Relaxed surfaces of BiAsB2O6 (P213)

Miller indices refer to the conventional cell with roughly a = 8.0 Å. A slab's termination, or an adsorbate's site, needn't be the most stable one. Unless it was free, the lattice is the bulk crystal's, which may come from another functional.

A (111) slab (12 As, 24 B, 12 Bi and 72 O atoms), relaxed in r2SCAN with the first 40 atoms held:
120
Lattice="11.2915 0 0 5.6457 9.7787 0 0 0 26.7099" pbc="T T F"
O 11.628 5.181 11.84
O 9.964 6.897 11.84
O 12.282 7.48 11.84
As 13.256 4.394 11.854
As 8.469 5.88 11.854
B 11.291 6.519 11.865
As 12.15 9.283 11.854
O 4.31 2.127 12.236
O 7.294 2.669 12.236
O 5.333 4.983 12.236
O 3.135 0.062 12.281
O 9.67 2.684 12.281
O 4.131 7.033 12.281
O 12.658 2.859 12.6
O 7.439 7.166 12.6
O 13.778 9.532 12.6
B 3.934 0.988 12.903
B 8.469 2.913 12.903
B 4.534 5.877 12.903
As 0 0 13.255
Bi 5.646 3.26 13.425
B 8.469 0.223 13.854
B 1.605 2.333 13.854
B 6.864 7.222 13.854
O 9.796 0.326 14.218
O 4.337 0.787 14.199
O 1.03 1.133 14.218
O 8.441 3.362 14.199
O 4.159 5.629 14.199
O 6.112 8.321 14.218
O 12.466 5.809 14.709
O 10.09 5.857 14.709
B 11.291 6.519 14.718
O 11.319 7.891 14.709
O 7.478 0.52 14.768
O 2.357 3.043 14.768
O 7.102 6.216 14.768
Bi 10.407 3.77 14.87
Bi 14.114 7.127 14.87
Bi 9.353 8.66 14.87
B 0 0 6.561
O 9.967 0.359 6.642
O 0.973 0.967 6.642
O 5.997 8.452 6.642
O 9.887 5.526 7.639
O 12.854 5.799 7.639
O 11.134 8.232 7.639
As 11.968 2.429 7.67
As 7.411 7.978 7.67
As 14.495 9.15 7.67
O 8.033 0.785 8.242
O 2.309 2.429 8.242
O 6.595 6.564 8.242
O 5.602 0.688 8.372
O 7.894 4.507 8.372
O 3.441 4.583 8.372
B 9.258 4.608 8.41
B 13.963 5.714 8.41
B 10.653 9.235 8.41
As 5.646 3.26 8.684
Bi 11.291 6.519 8.794
B 0 0 9.123
B 6.797 0.828 9.127
O 11.226 1.374 9.132
B 2.964 3.478 9.127
B 7.176 5.473 9.127
O 15.78 9.035 9.132
O 6.868 9.149 9.132
O 9.952 3.852 9.33
O 14.271 6.693 9.33
O 9.651 9.013 9.33
O 6.787 2.201 9.656
O 4.159 2.8 9.656
O 5.991 4.777 9.656
O 13.234 3.778 10.185
O 7.946 6.208 10.185
O 12.695 9.572 10.185
Bi 2.952 0.815 10.253
Bi 9.11 2.149 10.253
Bi 4.875 6.815 10.253
As 7.577 1.132 16.448
O 5.966 1.924 16.405
As 2.838 2.651 16.448
O 4.329 3.649 16.405
O 6.642 4.205 16.405
As 6.522 5.995 16.448
B 5.646 3.26 16.461
O 9.798 3.786 16.926
O 14.406 6.592 16.926
O 9.671 9.179 16.926
O 13.004 3.924 17.041
O 8.188 6.334 17.041
O 12.683 9.3 17.041
O 10.874 1.684 17.167
O 15.688 8.575 17.167
O 7.313 9.298 17.167
B 10.084 2.69 17.688
B 15.212 7.388 17.688
B 8.579 9.48 17.688
As 11.291 6.519 17.818
B 13.265 4.558 18.221
B 8.606 5.791 18.221
B 12.004 9.209 18.221
Bi 0 0 18.33
O 12.382 5.475 18.786
O 9.842 6.097 18.786
O 11.651 7.986 18.786
O 3.031 0.202 18.985
O 6.129 0.552 18.953
O 9.601 2.524 18.985
O 3.059 4.195 18.953
O 7.749 5.032 18.953
O 4.305 7.053 18.985
Bi 4.621 0.363 20.334
Bi 8.666 3.82 20.334
Bi 3.65 5.595 20.334
B 5.646 3.26 20.638
O 4.554 2.417 20.666
O 6.921 2.736 20.666
O 5.462 4.626 20.666

A (100) slab (8 As, 16 B, 8 Bi and 48 O atoms), relaxed in r2SCAN:
80
Lattice="7.9843 0 0 0 7.9843 0 0 0 30.6184" pbc="T T F"
O 1.859 1.643 7.415
Bi 2.309 7.583 7.377
O 4.386 0.083 7.608
O 0.202 6.026 7.567
As 2.848 2.885 8.14
B 7.335 5.428 8.244
B 4.783 0.828 8.653
O 6.489 4.757 8.933
O 4.055 1.914 9.134
O 5.945 0.445 9.345
O 3.732 5.809 9.48
O 2.109 7.564 9.461
O 1.845 3.4 9.552
O 0.052 1.907 10
B 3.143 6.905 10.048
B 0.734 3.069 10.265
Bi 5.353 5.427 10.731
As 6.593 1.236 10.807
O 3.693 7.393 11.226
O 4.341 3.692 11.342
O 0.373 3.874 11.338
O 7.443 7.708 11.396
Bi 2.67 1.189 11.83
As 1.347 5.253 11.968
B 4.84 3.109 12.481
B 7.146 6.99 12.538
O 7.935 5.925 12.902
O 4.272 1.96 12.981
O 5.877 3.708 13.148
O 5.989 7.266 13.238
O 2.046 4.37 13.385
O 1.931 0.141 13.514
O 0.237 1.819 13.503
O 3.878 5.821 13.888
B 0.809 0.705 14.063
B 3.138 4.691 14.165
Bi 6.622 2.505 14.713
As 5.358 6.438 14.722
O 0.222 0.132 15.168
O 3.45 3.924 15.268
O 4.535 7.916 15.351
O 7.762 4.124 15.45
As 2.627 2.446 15.897
Bi 1.363 6.498 15.905
B 4.846 0.699 16.453
B 7.175 4.697 16.555
O 4.106 1.829 16.73
O 6.054 4.133 17.104
O 7.748 5.811 17.115
O 5.938 0.378 17.234
O 1.995 3.274 17.381
O 2.107 7.7 17.47
O 3.712 5.952 17.637
O 0.049 1.933 17.716
B 0.839 2.998 18.081
B 3.145 7.101 18.137
As 6.637 1.261 18.65
Bi 5.314 5.181 18.788
O 0.542 3.716 19.223
O 3.643 7.684 19.276
O 7.612 7.866 19.28
O 4.291 3.401 19.392
As 1.392 5.228 19.811
Bi 2.631 1.435 19.888
B 7.25 7.062 20.354
B 4.842 2.913 20.57
O 7.932 5.899 20.619
O 4.253 1.817 21.138
O 6.139 7.392 21.066
O 5.876 3.572 21.158
O 2.039 4.437 21.274
O 3.929 5.906 21.484
O 1.495 0.764 21.685
B 3.201 4.82 21.965
B 0.649 1.436 22.375
As 5.136 6.877 22.478
O 3.598 4.076 23.011
O 7.782 2.034 23.052
Bi 5.675 3.591 23.241
O 6.125 5.635 23.203

A (302) slab (20 As, 40 B, 20 Bi and 120 O atoms), relaxed in r2SCAN with the first 72 atoms held:
200
Lattice="7.9843 0 0 0 28.7877 0 0 0 25.0916" pbc="T T F"
B 3.206 21.054 10.549
B 0.861 6.556 10.57
Bi 1.37 10.692 10.645
O 5.961 22.667 10.57
As 2.603 25.081 10.619
O 3.901 0.216 10.788
O 0.201 12.432 10.939
O 3.425 26.665 10.913
O 6.016 1.793 11.048
O 4.559 12.24 10.959
O 4.084 24.097 10.951
Bi 2.622 4.115 11.058
O 5.893 16.574 11.127
As 1.389 18.535 11.053
O 7.783 26.721 11.097
O 7.744 9.444 11.218
O 3.752 9.379 11.659
As 5.381 0.288 11.824
O 1.901 2.249 11.75
Bi 6.614 14.708 11.819
O 2.024 17.03 11.829
O 3.791 20.89 11.78
O 4.194 6.391 11.938
O 0.567 6.583 11.918
O 0.092 23.514 11.926
O 7.417 20.946 11.964
O 7.893 18.607 12.089
Bi 5.363 8.131 12.232
B 4.853 12.267 12.307
As 6.595 22.53 12.258
O 1.968 24.943 12.307
B 7.198 26.556 12.328
O 4.233 4.066 12.431
B 0.786 2.432 12.529
B 7.123 19.691 12.459
O 6.083 25.767 12.458
B 4.778 5.318 12.563
O 2.091 10.771 12.634
B 3.131 16.847 12.633
O 0.24 3.685 12.661
B 3.206 9.982 12.764
O 5.961 11.595 12.784
As 2.603 14.009 12.834
B 0.861 24.272 12.785
Bi 1.37 28.408 12.86
O 3.901 17.931 13.002
O 3.425 15.593 13.127
O 4.559 1.168 13.173
O 0.201 1.36 13.154
O 4.084 13.025 13.166
O 5.893 5.502 13.341
As 1.389 7.463 13.268
O 7.783 15.648 13.312
O 6.016 19.509 13.262
Bi 2.622 21.83 13.273
O 7.744 27.16 13.433
O 3.752 27.094 13.873
Bi 6.614 3.636 14.033
O 2.024 5.957 14.044
O 3.791 9.818 13.994
As 5.381 18.003 14.038
O 1.901 19.964 13.965
O 0.092 12.441 14.14
O 0.567 24.298 14.133
O 7.417 9.873 14.179
O 4.194 24.106 14.152
O 7.893 7.535 14.304
Bi 5.363 25.846 14.446
B 4.853 1.194 14.521
As 6.595 11.458 14.472
O 1.968 13.871 14.522
B 7.198 15.484 14.542
O 5.468 27.653 6.012
Bi 6.349 0.703 6.899
Bi 0.089 9.665 6.927
O 7.339 11.566 7.036
O 6.92 23.645 7.145
As 5.199 23.904 7.075
B 5.49 26.974 7.155
O 2.036 10.23 7.343
O 7.181 13.898 7.425
O 5.1 25.671 7.446
O 0.444 0.337 7.54
O 4.143 3.974 7.584
B 6.829 12.608 7.743
O 4.782 15.141 7.677
O 0.432 18.668 7.81
O 1.22 23.58 7.791
O 7.366 16.519 7.917
B 7.983 24.156 7.918
B 7.505 19.698 8.036
O 4.803 1.668 8.053
Bi 1.905 21.653 8.089
B 4.643 5.066 8.235
B 3.095 9.959 8.159
O 6.186 19.362 8.193
O 7.927 20.974 8.205
O 5.964 27.696 8.275
As 2.518 7.199 8.365
B 4.27 2.846 8.453
O 5.995 5.072 8.541
O 3.481 8.69 8.534
As 6.351 15.09 8.507
B 0.096 17.519 8.524
O 3.803 11.041 8.645
O 3.906 6.156 8.654
Bi 2.866 15.164 8.731
O 4.646 23.438 8.731
O 7.836 25.236 8.716
O 5.925 12.489 8.787
As 1.371 0.882 8.891
O 7.769 9.158 8.884
O 1.968 13.339 9.547
O 3.725 20.339 9.482
O 2.073 28.089 9.536
O 3.881 3.083 9.741
O 7.453 3.14 9.689
O 0.222 5.672 9.734
As 5.25 11.129 9.708
O 4.209 17.488 9.712
O 0.548 17.462 9.838
Bi 6.285 26.077 9.769
O 7.92 0.826 10.044
As 6.704 4.737 10.125
O 1.92 7.28 10.063
B 7.17 8.861 10.111
Bi 5.372 19.227 10.084
B 4.891 23.394 10.092
O 6.125 8.013 10.244
O 2.153 21.874 10.238
B 7.128 1.915 10.262
B 0.856 13.514 10.342
B 4.713 16.446 10.447
B 3.138 27.927 10.374
O 4.008 15.262 10.471
O 0.358 14.761 10.595
O 4.35 21.777 14.496
B 0.721 20.092 14.644
O 0.016 21.276 14.62
B 7.13 8.612 14.717
B 4.848 23.024 14.75
B 3.136 5.836 14.83
O 2.133 28.525 14.847
O 6.145 14.665 14.854
O 5.912 0.47 15.029
As 2.712 3.013 14.966
O 3.928 6.924 15.048
B 0.899 13.144 15
Bi 1.38 17.311 15.008
B 3.178 27.677 14.98
Bi 2.292 10.461 15.323
O 4.541 19.076 15.254
O 4.214 2.079 15.358
O 3.461 4.611 15.402
O 7.873 4.668 15.35
O 0.217 19.05 15.38
As 1.258 25.409 15.383
O 5.96 23.199 15.544
O 6.066 8.449 15.556
O 7.717 16.199 15.61
As 5.363 6.869 16.201
O 3.777 27.38 16.207
O 1.933 24.05 16.305
O 7.899 1.594 16.437
O 3.844 11.303 16.376
O 0.654 13.101 16.361
Bi 6.858 21.374 16.36
O 7.795 25.497 16.446
O 2.003 2.678 16.55
B 0.278 4.905 16.639
B 4.088 19.02 16.568
As 2.359 21.448 16.585
O 7.473 27.848 16.558
As 6.51 0.552 16.727
O 1.972 8.842 16.816
B 0.651 2.684 16.857
O 3.935 15.565 16.887
O 2.194 17.177 16.899
B 7.087 26.579 16.932
O 0.811 6.082 17.039
Bi 5.897 14.885 17.003
B 3.513 16.841 17.055
B 3.991 12.383 17.174
O 3.374 20.019 17.175
O 5.212 12.958 17.301
O 4.424 17.871 17.282
B 2.837 23.93 17.349
O 0.79 21.398 17.414
O 0.151 3.777 17.508
O 4.436 7.413 17.552
O 1.107 10.867 17.645
O 3.189 22.64 17.667
O 6.028 26.308 17.749
B 1.498 9.564 17.937
O 2.927 12.893 17.947
As 1.207 12.634 18.016
O 3.347 24.973 18.056
Bi 2.357 7.047 18.193
Bi 4.081 26.873 18.164
O 1.476 8.885 19.08

A (110) slab (8 As, 16 B, 8 Bi and 48 O atoms), relaxed in r2SCAN with the first 35 atoms held:
80
Lattice="7.9843 0 0 0 11.2915 0 0 0 28.2529" pbc="T T F"
O 5.961 3.289 11.564
O 2.024 8.805 11.693
As 2.603 5.646 12.085
O 4.084 4.616 12.218
O 7.893 10.301 12.257
O 3.791 1.309 12.402
B 3.131 8.469 12.445
O 7.417 1.327 12.593
O 3.425 7.141 12.684
B 7.123 0 12.832
O 7.783 7.16 12.876
O 3.901 9.459 13.02
O 0.092 3.853 13.059
As 6.595 2.823 13.192
O 6.016 10.955 13.584
O 1.968 5.18 13.714
O 6.083 5.958 14.023
Bi 2.622 1.938 14.05
B 0.861 4.428 14.05
B 7.198 6.757 14.05
As 5.381 9.327 14.05
O 1.901 11.264 14.363
Bi 1.37 8.469 14.935
B 0.786 0 15.162
O 7.744 7.133 15.252
O 4.233 1.621 15.386
O 4.194 3.997 15.359
O 0.567 4.189 15.377
O 0.24 1.202 15.537
O 4.559 9.925 15.546
O 0.201 10.117 15.564
O 3.752 6.982 15.671
B 4.778 2.823 15.761
Bi 5.363 5.646 15.988
O 5.893 2.85 16.56
O 2.69 5.468 7.375
Bi 3.046 7.553 7.552
B 1.796 5.52 8.442
O 0.818 1.221 8.634
O 4.749 7.156 8.661
Bi 2.331 2.622 8.764
O 1.601 6.835 8.919
O 6.762 0.106 8.96
O 1.205 4.452 9.013
B 0.127 0.176 9.144
O 4.36 9.419 9.223
B 5.103 8.258 9.388
O 0.781 10.381 9.812
O 3.972 1.056 10.014
O 6.152 8.32 10.274
Bi 5.414 10.822 10.435
O 5.74 5.557 10.817
Bi 7.467 6.701 10.803
O 2.418 2.572 10.865
B 3.412 1.662 11.138
As 1.505 10.541 11.414
B 5.274 4.529 11.533
Bi 6.61 0.435 16.659
As 1.508 4.676 16.847
B 3.331 7.45 16.931
O 2.146 8.219 16.862
B 4.824 9.593 16.881
O 6.011 8.983 17.205
O 1.876 2.953 17.305
As 2.551 11.063 17.651
O 0.074 4.629 17.906
O 4.126 10.227 17.877
B 2.965 2.563 18.027
O 4.087 7.205 17.989
O 7.756 0.182 18.359
O 3.224 1.287 18.418
O 3.911 3.54 18.355
B 7.122 5.509 18.389
O 7.228 6.849 18.354
As 5.62 3.167 18.531
O 5.959 4.868 18.834
As 6.169 8.245 18.902
B 0.34 10.33 18.887
O 1.732 10.358 19.039
O 7.645 9.227 19.284
